Relaxed structures from a DFT study of the perfect 60° dislocation in AlAs (F-43m)

They can include metastable forms and reference structures, such as a clean host or a free molecule. Learned potentials proposed many of the starting structures, and made any amorphous part.

A clean dipole's atoms and cell (144 Al and 144 As atoms), relaxed in r2SCAN:
288
Lattice="18.8069 -19.7661 -1.0516 22.4039 19.7661 1.0516 0 0 8.0323" pbc="T T T"
As 18.935 -18.541 0.028
As 14.655 -15.247 0.204
As 21.524 -15.246 0.204
Al 16.985 -14.404 0.22
Al 23.854 -14.403 0.22
As 17.244 -11.952 0.379
As 24.113 -11.952 0.379
Al 12.706 -11.109 0.396
Al 19.574 -11.109 0.396
Al 26.443 -11.109 0.395
As 12.965 -8.658 0.554
As 19.833 -8.658 0.554
As 26.702 -8.658 0.554
Al 8.427 -7.814 0.571
Al 15.295 -7.815 0.571
Al 22.163 -7.815 0.571
Al 29.032 -7.815 0.571
As 8.686 -5.363 0.729
As 15.554 -5.363 0.729
As 22.422 -5.363 0.729
As 29.291 -5.364 0.729
Al 11.016 -4.52 0.746
Al 17.884 -4.52 0.746
Al 24.753 -4.521 0.746
Al 31.621 -4.521 0.746
As 4.407 -2.069 0.905
As 11.275 -2.069 0.905
As 18.144 -2.069 0.904
As 25.012 -2.069 0.905
As 31.88 -2.069 0.905
As 38.749 -2.069 0.905
Al 6.737 -1.226 0.921
Al 13.606 -1.226 0.921
Al 20.474 -1.226 0.921
Al 27.342 -1.226 0.921
Al 34.21 -1.226 0.921
As 6.997 1.226 1.08
As 13.865 1.226 1.08
As 20.733 1.226 1.08
As 27.601 1.225 1.08
As 34.47 1.225 1.08
Al 2.458 2.068 1.097
Al 9.327 2.069 1.096
Al 16.195 2.069 1.096
Al 23.063 2.068 1.096
Al 29.931 2.068 1.097
Al 36.8 2.068 1.097
As 9.586 4.52 1.255
As 16.454 4.52 1.255
As 23.322 4.52 1.255
As 30.19 4.52 1.256
Al 11.916 5.363 1.272
Al 18.784 5.363 1.272
Al 25.652 5.363 1.272
Al 32.521 5.362 1.272
As 12.175 7.814 1.43
As 19.043 7.815 1.43
As 25.912 7.814 1.43
As 32.78 7.814 1.431
Al 14.505 8.657 1.447
Al 21.374 8.657 1.447
Al 28.242 8.657 1.447
As 14.764 11.109 1.606
As 21.633 11.109 1.606
As 28.501 11.109 1.606
Al 17.094 11.952 1.622
Al 23.963 11.952 1.622
As 17.353 14.403 1.781
As 24.222 14.403 1.781
Al 19.683 15.246 1.798
Al 26.552 15.246 1.798
Al 22.273 18.54 1.973
Al 17.83 -17.698 2.053
As 18.089 -15.246 2.212
Al 20.42 -14.404 2.228
As 13.81 -11.952 2.387
As 20.678 -11.952 2.387
As 27.547 -11.952 2.387
Al 16.14 -11.109 2.404
Al 23.009 -11.109 2.404
As 9.531 -8.658 2.562
As 16.399 -8.658 2.562
As 23.268 -8.658 2.562
As 30.136 -8.658 2.562
Al 11.861 -7.815 2.579
Al 18.729 -7.815 2.579
Al 25.598 -7.815 2.579
As 5.252 -5.363 2.737
As 12.12 -5.363 2.737
As 18.988 -5.363 2.737
As 25.857 -5.364 2.737
As 32.725 -5.363 2.738
Al 7.582 -4.52 2.754
Al 14.45 -4.52 2.754
Al 21.318 -4.52 2.754
Al 28.187 -4.521 2.754
Al 35.056 -4.52 2.754
As 7.841 -2.069 2.913
As 14.71 -2.069 2.912
As 21.577 -2.069 2.912
As 28.446 -2.069 2.913
As 35.315 -2.069 2.913
Al 3.303 -1.226 2.929
Al 10.171 -1.226 2.929
Al 17.04 -1.226 2.929
Al 23.908 -1.226 2.929
Al 30.776 -1.226 2.93
Al 37.645 -1.226 2.93
As 3.562 1.226 3.088
As 10.431 1.226 3.088
As 17.299 1.226 3.088
As 24.167 1.225 3.088
As 31.035 1.225 3.088
As 37.904 1.225 3.088
Al 5.892 2.069 3.104
Al 12.761 2.069 3.104
Al 19.629 2.069 3.104
Al 26.497 2.068 3.105
Al 33.366 2.068 3.105
As 6.151 4.52 3.263
As 13.02 4.52 3.263
As 19.888 4.52 3.263
As 26.756 4.52 3.263
As 33.624 4.52 3.264
Al 8.482 5.363 3.28
Al 15.35 5.363 3.28
Al 22.218 5.363 3.28
Al 29.086 5.363 3.28
Al 35.955 5.362 3.28
As 15.609 7.814 3.438
As 22.478 7.814 3.438
As 29.346 7.814 3.439
Al 11.071 8.657 3.455
Al 17.939 8.657 3.455
Al 24.808 8.657 3.455
Al 31.676 8.657 3.455
As 18.198 11.109 3.614
As 25.067 11.109 3.614
Al 13.66 11.951 3.63
Al 20.529 11.952 3.63
Al 27.397 11.952 3.63
As 20.787 14.403 3.789
Al 23.118 15.246 3.806
As 18.935 -18.541 4.045
As 23.377 17.698 3.965
As 14.655 -15.247 4.22
As 21.524 -15.246 4.22
Al 16.985 -14.404 4.237
Al 23.854 -14.403 4.236
As 17.244 -11.952 4.395
As 24.113 -11.952 4.395
Al 12.706 -11.109 4.412
Al 19.574 -11.109 4.412
Al 26.443 -11.109 4.412
As 12.965 -8.658 4.57
As 19.833 -8.658 4.57
As 26.702 -8.658 4.57
Al 8.427 -7.814 4.587
Al 15.295 -7.815 4.587
Al 22.163 -7.815 4.587
Al 29.032 -7.815 4.587
As 8.686 -5.363 4.745
As 15.554 -5.363 4.745
As 22.422 -5.363 4.745
As 29.291 -5.364 4.746
Al 11.016 -4.52 4.762
Al 17.884 -4.52 4.762
Al 24.753 -4.521 4.762
Al 31.621 -4.521 4.762
As 4.407 -2.069 4.921
As 11.275 -2.069 4.921
As 18.144 -2.069 4.921
As 25.012 -2.069 4.921
As 31.88 -2.069 4.921
As 38.749 -2.069 4.921
Al 6.737 -1.226 4.937
Al 13.606 -1.226 4.937
Al 20.474 -1.226 4.937
Al 27.342 -1.226 4.937
Al 34.21 -1.226 4.938
As 6.997 1.226 5.096
As 13.865 1.226 5.096
As 20.733 1.226 5.096
As 27.601 1.225 5.096
As 34.47 1.225 5.096
Al 2.458 2.068 5.113
Al 9.327 2.069 5.112
Al 16.195 2.069 5.112
Al 23.063 2.068 5.112
Al 29.931 2.068 5.113
Al 36.8 2.068 5.113
As 9.586 4.52 5.271
As 16.454 4.52 5.271
As 23.322 4.52 5.271
As 30.19 4.52 5.272
Al 11.916 5.363 5.288
Al 18.784 5.363 5.288
Al 25.652 5.363 5.288
Al 32.52 5.362 5.288
As 12.175 7.814 5.447
As 19.043 7.815 5.447
As 25.912 7.814 5.447
As 32.78 7.814 5.447
Al 14.505 8.657 5.463
Al 21.374 8.657 5.463
Al 28.242 8.657 5.463
As 14.764 11.109 5.622
As 21.633 11.109 5.622
As 28.501 11.109 5.622
Al 17.094 11.952 5.638
Al 23.963 11.952 5.638
As 17.353 14.403 5.797
As 24.222 14.403 5.797
Al 19.683 15.246 5.814
Al 26.552 15.246 5.814
Al 22.273 18.54 5.989
Al 17.83 -17.698 6.069
As 18.089 -15.246 6.228
Al 20.42 -14.404 6.245
As 13.81 -11.952 6.403
As 20.678 -11.952 6.403
As 27.547 -11.952 6.403
Al 16.14 -11.109 6.42
Al 23.009 -11.109 6.42
As 9.531 -8.658 6.578
As 16.399 -8.658 6.578
As 23.268 -8.658 6.578
As 30.136 -8.658 6.578
Al 11.861 -7.815 6.595
Al 18.729 -7.815 6.595
Al 25.598 -7.815 6.595
As 5.252 -5.363 6.754
As 12.12 -5.363 6.754
As 18.988 -5.363 6.753
As 25.857 -5.364 6.754
As 32.725 -5.363 6.754
Al 7.582 -4.52 6.77
Al 14.45 -4.52 6.77
Al 21.318 -4.52 6.77
Al 28.187 -4.521 6.77
Al 35.056 -4.52 6.77
As 7.841 -2.069 6.929
As 14.71 -2.069 6.929
As 21.577 -2.069 6.929
As 28.446 -2.069 6.929
As 35.315 -2.069 6.929
Al 3.303 -1.226 6.945
Al 10.171 -1.226 6.945
Al 17.04 -1.226 6.945
Al 23.908 -1.226 6.945
Al 30.776 -1.226 6.946
Al 37.645 -1.226 6.946
As 3.562 1.226 7.104
As 10.431 1.226 7.104
As 17.299 1.226 7.104
As 24.167 1.225 7.104
As 31.035 1.225 7.104
As 37.904 1.225 7.104
Al 5.892 2.069 7.121
Al 12.761 2.069 7.12
Al 19.629 2.069 7.12
Al 26.497 2.068 7.121
Al 33.366 2.068 7.121
As 6.151 4.52 7.279
As 13.02 4.52 7.279
As 19.888 4.52 7.279
As 26.756 4.52 7.279
As 33.624 4.52 7.28
Al 8.482 5.363 7.296
Al 15.35 5.363 7.296
Al 22.218 5.363 7.296
Al 29.086 5.363 7.296
Al 35.955 5.362 7.296
As 15.609 7.814 7.455
As 22.478 7.814 7.455
As 29.345 7.814 7.455
Al 11.071 8.657 7.471
Al 17.939 8.657 7.471
Al 24.808 8.657 7.471
Al 31.676 8.657 7.472
As 18.198 11.109 7.63
As 25.067 11.109 7.63
Al 13.66 11.951 7.647
Al 20.529 11.952 7.647
Al 27.397 11.952 7.647
As 20.787 14.403 7.805
Al 23.118 15.246 7.822
As 23.377 17.698 7.981

A clean dipole's atoms and cell (144 Al and 144 As atoms), relaxed in r2SCAN:
288
Lattice="18.9082 -19.6473 -0.9167 22.9485 19.6473 0.6959 0 0 8.0323" pbc="T T T"
As 19.978 -18.438 0.035
Al 20.222 -1.198 0.041
As 26.779 1.268 -0.028
As 22.823 -15.143 0.148
As 24.763 -2.081 0.093
As 17.962 -2.032 0.069
Al 26.97 -1.153 0.121
As 15.88 -15.111 0.194
Al 18.213 -14.297 0.161
As 18.321 -11.842 0.229
Al 20.652 -11.037 0.222
As 20.655 -8.579 0.234
As 15.924 -5.308 0.235
As 22.891 -5.331 0.198
Al 18.207 -4.481 0.184
Al 25.208 -4.499 0.224
As 11.2 -2.043 0.205
Al 13.447 -1.254 0.175
As 25.341 -11.904 0.278
Al 13.744 -10.967 0.302
As 13.716 -8.537 0.346
Al 22.986 -7.79 0.253
Al 16.019 -7.748 0.263
As 11.441 -11.747 0.387
Al 27.71 -11.13 0.42
As 27.752 -8.587 0.356
Al 30.079 -7.66 0.432
As 30.144 -5.093 0.354
Al 11.341 -4.488 0.367
Al 9.122 -7.809 0.479
As 9.105 -5.4 0.542
Al 32.59 -4.356 0.523
As 32.992 -1.882 0.567
Al 4.62 -4.515 0.673
Al 7.103 -1.231 0.668
Al 35.439 -1.147 0.65
As 4.802 -2.085 0.755
As 36.102 1.26 0.796
Al 38.454 2.096 0.774
As 8.159 0.959 0.936
Al 3.461 2.058 0.928
Al 31.935 2.455 0.915
Al 34.38 5.491 1.003
As 32.058 4.822 1.127
Al 6.334 5.245 1.138
Al 29.773 8.664 1.21
Al 27.689 5.202 1.337
As 27.555 7.672 1.323
As 29.758 11.078 1.268
Al 25.226 11.804 1.397
As 25.278 14.258 1.44
As 11.224 4.348 1.501
As 13.521 7.774 1.471
As 20.605 7.785 1.546
Al 15.877 8.603 1.52
Al 22.925 8.586 1.5
As 22.898 11.032 1.471
As 15.887 11.086 1.467
Al 18.251 11.871 1.497
As 18.366 14.335 1.509
Al 20.731 15.145 1.509
Al 23.398 18.442 1.54
As 25.369 4.512 1.599
Al 13.6 5.283 1.575
Al 20.728 5.335 1.649
As 21.042 17.594 1.568
As 18.41 4.531 1.661
Al 12.017 2.044 1.813
As 16.439 1.246 1.886
As 23.388 1.239 1.923
Al 18.719 2.088 1.866
As 29.894 0.216 2.045
Al 25.663 2.107 1.968
Al 18.921 -17.574 2.061
As 21.369 -2.05 2.073
As 28.308 -1.747 2.137
Al 16.829 -1.192 2.071
Al 23.628 -1.207 2.077
As 19.326 -15.13 2.161
Al 21.692 -14.311 2.163
Al 14.82 -14.226 2.218
As 21.818 -11.842 2.228
Al 17.189 -11.004 2.244
Al 19.484 -7.758 2.239
As 19.381 -5.305 2.199
Al 21.685 -4.499 2.188
As 14.608 -2.085 2.152
As 14.875 -11.79 2.295
Al 24.179 -11.058 2.279
As 17.174 -8.558 2.268
As 24.21 -8.567 2.272
Al 26.557 -7.728 2.338
As 26.527 -5.198 2.259
Al 14.771 -4.518 2.254
Al 28.886 -4.268 2.314
Al 10.144 -1.649 2.315
Al 12.555 -7.734 2.363
As 12.483 -5.298 2.372
As 10.273 -8.568 2.473
As 31.252 -8.543 2.463
As 33.73 -5.233 2.544
Al 7.956 -4.67 2.576
Al 36.14 -4.47 2.602
Al 32.157 -0.721 2.556
As 5.657 -5.406 2.667
As 7.903 -2.275 2.677
As 36.505 -2.018 2.659
Al 38.893 -1.188 2.67
Al 3.817 -1.183 2.78
As 39.496 1.227 2.779
Al 35.185 2.251 2.827
As 4.532 1.198 2.916
As 32.848 1.567 2.941
Al 7.011 1.858 2.908
As 35.464 4.649 2.984
As 7.482 4.354 3.146
Al 33.236 8.666 3.11
Al 30.886 5.526 3.169
As 30.92 7.932 3.201
As 28.8 4.311 3.3
Al 28.609 11.828 3.299
As 9.979 7.617 3.38
Al 26.411 8.481 3.371
As 26.345 10.936 3.389
Al 9.914 5.05 3.482
As 17.08 7.798 3.544
As 24.082 7.762 3.505
Al 12.3 8.566 3.463
Al 19.422 8.595 3.548
As 19.415 11.053 3.507
Al 14.71 11.917 3.466
Al 21.754 11.855 3.485
As 21.85 14.308 3.507
Al 24.188 15.123 3.461
As 24.443 17.573 3.531
As 14.852 4.503 3.623
Al 17.191 5.337 3.648
Al 24.211 5.327 3.606
As 21.915 4.508 3.671
Al 15.189 2.063 3.847
As 12.899 1.151 3.917
As 19.911 1.244 3.894
Al 22.192 2.072 3.893
As 26.869 1.314 4.02
Al 29.29 1.789 3.984
As 20 -18.441 4.053
As 24.805 -2.053 4.094
As 17.962 -2.033 4.098
Al 13.427 -1.267 4.109
Al 20.22 -1.202 4.065
As 15.877 -15.109 4.214
As 22.827 -15.146 4.165
Al 18.211 -14.294 4.178
As 18.321 -11.839 4.244
Al 20.652 -11.033 4.236
As 20.658 -8.574 4.248
As 22.898 -5.319 4.211
Al 18.209 -4.481 4.202
Al 25.216 -4.482 4.24
Al 27.024 -1.118 4.152
As 25.344 -11.909 4.294
Al 13.746 -10.961 4.316
Al 22.99 -7.781 4.267
Al 16.021 -7.747 4.286
As 15.927 -5.308 4.265
As 11.448 -11.743 4.398
Al 27.708 -11.116 4.428
As 27.752 -8.578 4.37
As 13.717 -8.531 4.356
Al 30.078 -7.647 4.439
As 30.138 -5.08 4.367
Al 11.332 -4.522 4.406
As 11.209 -2.08 4.405
Al 9.118 -7.818 4.505
Al 32.584 -4.346 4.54
As 9.095 -5.412 4.568
As 32.977 -1.873 4.583
Al 4.611 -4.526 4.698
Al 7.05 -1.24 4.733
Al 35.425 -1.148 4.668
As 4.767 -2.098 4.778
As 36.088 1.258 4.836
Al 38.445 2.099 4.802
As 8.038 0.969 4.892
Al 31.602 2.476 4.895
Al 3.492 2.052 4.955
Al 34.381 5.496 5.008
As 32.086 4.816 5.121
Al 6.337 5.236 5.151
Al 29.772 8.656 5.236
As 29.755 11.07 5.293
Al 27.708 5.156 5.354
As 27.564 7.641 5.371
Al 25.221 11.806 5.408
As 11.178 4.126 5.531
As 13.501 7.705 5.488
Al 15.854 8.575 5.536
Al 22.924 8.583 5.515
As 22.896 11.029 5.487
As 15.879 11.065 5.483
Al 18.244 11.862 5.513
As 18.365 14.328 5.523
As 25.27 14.256 5.457
Al 20.731 15.142 5.522
As 25.373 4.517 5.628
Al 13.519 5.178 5.597
As 20.604 7.784 5.561
As 21.049 17.591 5.582
Al 23.408 18.441 5.556
As 18.413 4.53 5.676
Al 20.729 5.334 5.662
As 16.427 1.249 5.875
As 23.367 1.232 5.934
Al 11.438 1.521 5.931
Al 18.714 2.086 5.866
Al 25.63 2.105 5.95
As 29.812 -0.017 5.98
Al 18.922 -17.574 6.067
As 21.382 -2.053 6.087
Al 16.797 -1.194 6.085
Al 23.642 -1.21 6.082
As 19.327 -15.13 6.174
Al 21.691 -14.312 6.177
Al 14.809 -14.231 6.237
As 21.812 -11.846 6.242
As 19.384 -5.307 6.216
Al 21.689 -4.501 6.205
As 14.556 -2.044 6.164
As 28.226 -1.908 6.194
As 14.871 -11.792 6.311
Al 24.172 -11.067 6.291
Al 17.188 -11.01 6.262
As 17.177 -8.565 6.285
As 24.195 -8.583 6.287
Al 19.486 -7.76 6.256
As 26.497 -5.249 6.276
Al 14.76 -4.485 6.266
Al 28.847 -4.343 6.345
Al 10.128 -0.774 6.266
Al 12.558 -7.754 6.382
Al 26.538 -7.756 6.356
As 12.49 -5.321 6.394
As 10.272 -8.586 6.49
As 31.251 -8.534 6.473
As 33.733 -5.23 6.554
Al 8.02 -4.547 6.593
Al 36.143 -4.471 6.616
Al 32.091 -0.767 6.596
As 5.719 -5.344 6.683
As 8.102 -2.138 6.677
As 36.506 -2.02 6.67
Al 38.895 -1.191 6.68
Al 3.808 -1.185 6.808
As 39.506 1.222 6.789
As 32.757 1.562 6.858
Al 35.122 2.252 6.853
As 4.558 1.19 6.957
Al 7.062 1.842 6.969
As 35.446 4.648 7.002
Al 33.232 8.647 7.123
As 7.478 4.352 7.172
Al 30.924 5.485 7.151
As 30.916 7.897 7.222
Al 28.629 11.878 7.314
As 28.857 4.206 7.371
Al 9.908 5.076 7.405
As 9.978 7.633 7.384
Al 26.406 8.522 7.376
As 26.36 10.977 7.4
As 24.084 7.773 7.521
Al 12.303 8.574 7.459
As 19.416 11.056 7.523
Al 14.711 11.92 7.477
Al 21.754 11.856 7.501
As 21.845 14.308 7.524
Al 24.182 15.118 7.481
As 14.868 4.516 7.632
Al 24.202 5.333 7.623
As 17.085 7.807 7.559
Al 19.427 8.599 7.563
As 24.437 17.57 7.554
As 21.91 4.51 7.687
Al 17.198 5.349 7.659
Al 29.181 1.603 7.82
As 13.034 1.159 7.876
As 19.902 1.249 7.91
Al 15.271 2.089 7.875
Al 22.191 2.073 7.914

A clean dipole's atoms and cell (144 Al and 144 As atoms), relaxed in r2SCAN:
288
Lattice="18.9091 -19.7577 -0.8521 22.7388 19.7577 0.6439 0 0 8.0323" pbc="T T T"
As 17.915 -0.435 -0.094
As 24.849 -0.44 -0.074
Al 13.254 0.3 0.014
Al 18.334 -2.877 0.13
As 20.653 -16.887 0.227
Al 23.033 -16.051 0.233
As 16.081 -3.736 0.205
As 23.032 -3.715 0.153
Al 25.342 -2.876 0.163
Al 16.128 -16.069 0.278
As 16.281 -13.612 0.348
As 23.194 -13.578 0.292
Al 18.586 -12.76 0.303
Al 25.553 -12.781 0.34
As 18.625 -10.297 0.325
As 25.614 -10.286 0.334
Al 20.935 -9.468 0.301
As 20.879 -7.001 0.265
As 27.972 -6.928 0.342
Al 16.255 -6.191 0.3
Al 23.191 -6.183 0.26
As 30.365 -3.436 0.33
Al 14.063 -9.521 0.386
Al 27.956 -9.45 0.408
As 14.007 -7.097 0.371
Al 30.311 -6.003 0.415
As 11.767 -10.314 0.504
Al 11.592 -3.07 0.47
Al 9.426 -6.347 0.602
Al 32.909 -2.77 0.634
As 7.117 -7.066 0.697
As 9.378 -3.952 0.69
Al 5.147 -2.824 0.811
As 40.478 -0.448 0.801
Al 8.693 0.226 0.794
Al 35.995 0.428 0.836
As 11.212 -0.691 0.894
As 33.599 -0.374 0.894
As 5.894 -0.476 0.965
Al 1.198 0.435 0.995
As 36.554 2.848 0.977
As 8.942 2.727 1.131
Al 32.217 3.936 1.134
Al 34.519 7.032 1.091
As 29.953 3.105 1.244
As 32.2 6.336 1.186
Al 27.612 7.075 1.347
Al 29.874 10.281 1.278
Al 11.37 3.506 1.396
As 11.363 6.036 1.367
Al 13.693 6.945 1.444
As 13.7 9.46 1.377
As 27.572 9.497 1.366
Al 25.383 13.602 1.437
Al 25.487 3.736 1.532
As 18.442 6.159 1.526
As 25.357 6.181 1.465
Al 20.753 6.986 1.519
As 20.71 9.446 1.483
Al 16.047 10.277 1.453
Al 23.019 10.287 1.456
As 23.075 12.743 1.48
As 16.114 12.762 1.452
Al 18.475 13.564 1.497
As 25.567 16.05 1.507
As 16.287 2.85 1.612
As 23.245 2.853 1.632
Al 18.594 3.698 1.628
As 18.68 16.028 1.555
Al 21.058 16.877 1.561
As 21.378 -0.441 1.924
As 28.291 -0.375 1.913
Al 16.788 0.418 1.919
Al 23.644 0.416 1.892
As 14.564 -0.477 2.017
Al 21.802 -2.885 2.132
Al 19.546 -16.05 2.246
As 19.515 -3.716 2.16
As 26.63 -3.663 2.212
Al 14.946 -2.926 2.226
Al 30.281 0.911 2.185
As 17.21 -16.919 2.273
As 19.717 -13.586 2.305
Al 22.048 -12.759 2.304
As 22.102 -10.286 2.312
Al 17.478 -9.465 2.335
Al 24.432 -9.468 2.334
As 17.408 -7.009 2.313
As 24.402 -6.987 2.283
Al 19.697 -6.176 2.263
Al 26.729 -6.145 2.327
Al 28.976 -2.775 2.27
Al 15.181 -12.75 2.364
As 15.19 -10.308 2.401
As 29.119 -10.332 2.438
Al 12.883 -6.381 2.414
As 12.805 -3.989 2.362
Al 10.61 -9.544 2.527
As 31.482 -6.897 2.453
As 10.585 -7.141 2.572
Al 33.865 -6.145 2.602
Al 6.022 -6.232 2.727
As 34.038 -3.664 2.651
Al 8.363 -3.111 2.746
Al 36.477 -2.874 2.716
As 6.065 -3.806 2.812
As 37.042 -0.451 2.837
Al 39.423 0.41 2.825
Al 4.695 0.403 2.905
Al 32.681 0.689 2.94
As 8.788 -0.688 3.045
As 2.293 -0.424 2.973
Al 35.551 3.778 3.003
As 5.268 2.843 3.074
As 33.257 3.056 3.116
Al 7.703 3.59 3.121
As 35.623 6.207 3.084
As 7.806 6.096 3.194
Al 31.061 7.097 3.213
Al 28.804 3.896 3.28
As 28.768 6.304 3.339
Al 10.168 6.897 3.344
As 31.023 9.503 3.267
As 11.218 -0.904 3.401
Al 12.528 10.328 3.365
Al 26.438 10.306 3.389
As 26.458 12.739 3.435
As 12.686 2.781 3.5
As 26.635 2.897 3.543
As 14.913 6.14 3.478
As 21.919 6.156 3.532
Al 17.246 6.972 3.521
Al 24.204 7.004 3.477
As 17.22 9.448 3.471
As 24.152 9.452 3.458
Al 19.553 10.269 3.491
As 19.62 12.734 3.503
Al 21.952 13.575 3.497
Al 24.501 16.908 3.524
Al 15.033 3.661 3.582
Al 22.079 3.702 3.626
As 22.158 16.032 3.557
As 19.799 2.857 3.659
As 24.846 -0.44 3.937
Al 13.233 0.395 3.906
Al 20.204 0.416 3.916
Al 27.072 0.486 3.874
As 17.94 -0.435 3.969
As 20.664 -16.891 4.243
Al 23.049 -16.076 4.248
As 23.029 -3.713 4.164
Al 18.344 -2.879 4.162
Al 25.341 -2.875 4.177
Al 16.126 -16.068 4.29
As 23.2 -13.597 4.307
Al 18.585 -12.758 4.318
As 18.625 -10.295 4.337
As 25.616 -10.301 4.349
Al 20.934 -9.465 4.315
As 20.878 -6.998 4.276
Al 16.255 -6.195 4.329
Al 23.19 -6.18 4.274
As 16.092 -3.742 4.25
As 30.364 -3.437 4.347
Al 11.596 -3.176 4.309
As 16.281 -13.613 4.355
Al 25.56 -12.802 4.35
Al 14.059 -9.509 4.433
Al 27.954 -9.451 4.423
As 27.971 -6.929 4.359
Al 30.31 -6.003 4.432
As 11.763 -10.304 4.524
As 14 -7.081 4.452
Al 9.437 -6.395 4.603
As 7.119 -7.079 4.71
As 9.394 -4.013 4.702
Al 32.906 -2.77 4.651
As 40.508 -0.45 4.817
Al 5.125 -2.865 4.853
As 33.592 -0.373 4.911
Al 35.987 0.428 4.853
As 5.604 -0.429 4.986
Al 1.245 0.43 5.007
As 36.552 2.846 4.992
Al 7.966 0.366 5.065
Al 34.518 7.039 5.11
As 8.835 2.75 5.162
Al 32.218 3.938 5.151
As 32.2 6.338 5.203
As 29.955 3.104 5.26
Al 29.872 10.271 5.295
Al 11.341 3.462 5.449
As 11.342 6.007 5.389
Al 27.611 7.073 5.364
As 13.694 9.449 5.394
As 27.57 9.493 5.382
Al 25.487 3.737 5.548
As 18.44 6.151 5.542
As 25.356 6.18 5.481
Al 13.68 6.929 5.463
Al 20.75 6.983 5.535
As 20.709 9.443 5.499
Al 16.043 10.272 5.47
Al 23.017 10.285 5.473
As 23.07 12.74 5.499
As 16.114 12.759 5.468
Al 18.476 13.563 5.513
Al 25.375 13.601 5.459
As 25.541 16.052 5.532
As 16.282 2.847 5.627
As 23.246 2.853 5.648
Al 18.595 3.687 5.644
As 18.685 16.028 5.57
Al 21.066 16.878 5.575
As 21.403 -0.443 5.946
As 28.287 -0.374 5.929
Al 16.664 0.402 5.912
Al 23.66 0.419 5.912
As 14.38 -0.478 5.988
As 19.53 -3.72 6.181
As 26.628 -3.663 6.228
Al 14.897 -2.908 6.228
Al 21.814 -2.887 6.151
Al 30.277 0.912 6.209
As 17.209 -16.915 6.287
Al 19.546 -16.05 6.257
As 19.716 -13.585 6.318
Al 22.048 -12.758 6.313
As 22.1 -10.285 6.324
Al 24.431 -9.47 6.344
As 17.42 -7.016 6.33
As 24.4 -6.988 6.297
Al 19.705 -6.179 6.281
Al 26.728 -6.146 6.342
Al 28.974 -2.774 6.287
Al 15.187 -12.77 6.379
As 15.207 -10.336 6.412
Al 17.486 -9.471 6.352
Al 12.825 -6.243 6.446
As 12.679 -3.798 6.411
As 29.119 -10.326 6.453
As 31.483 -6.896 6.468
Al 10.615 -9.53 6.552
As 10.573 -7.122 6.608
Al 33.867 -6.144 6.617
Al 6.044 -6.205 6.736
As 34.039 -3.663 6.666
Al 8.438 -2.987 6.72
Al 36.479 -2.874 6.729
As 9.268 -0.726 6.688
As 6.142 -3.776 6.824
As 37.043 -0.45 6.847
Al 39.424 0.413 6.829
As 2.287 -0.423 7.026
Al 32.679 0.688 6.96
Al 35.55 3.775 7.018
Al 4.687 0.401 7.083
As 5.265 2.845 7.118
As 33.256 3.055 7.132
As 35.623 6.202 7.098
Al 7.7 3.614 7.18
As 7.803 6.111 7.232
Al 31.063 7.102 7.231
Al 28.805 3.899 7.296
As 31.028 9.509 7.285
As 28.771 6.307 7.355
Al 10.168 6.906 7.363
Al 12.529 10.33 7.379
Al 26.444 10.315 7.404
As 26.478 12.752 7.448
As 12.694 2.711 7.514
As 14.909 6.128 7.494
As 21.921 6.157 7.548
Al 17.242 6.967 7.535
Al 24.205 7.008 7.493
As 17.218 9.443 7.486
As 24.158 9.457 7.474
Al 19.55 10.267 7.506
As 19.617 12.732 7.519
Al 21.948 13.573 7.515
As 26.637 2.898 7.559
Al 15.017 3.643 7.593
Al 22.079 3.702 7.642
As 22.151 16.03 7.578
Al 24.489 16.909 7.558
As 19.798 2.858 7.677
Al 20.187 0.413 7.907
Al 27.074 0.486 7.894
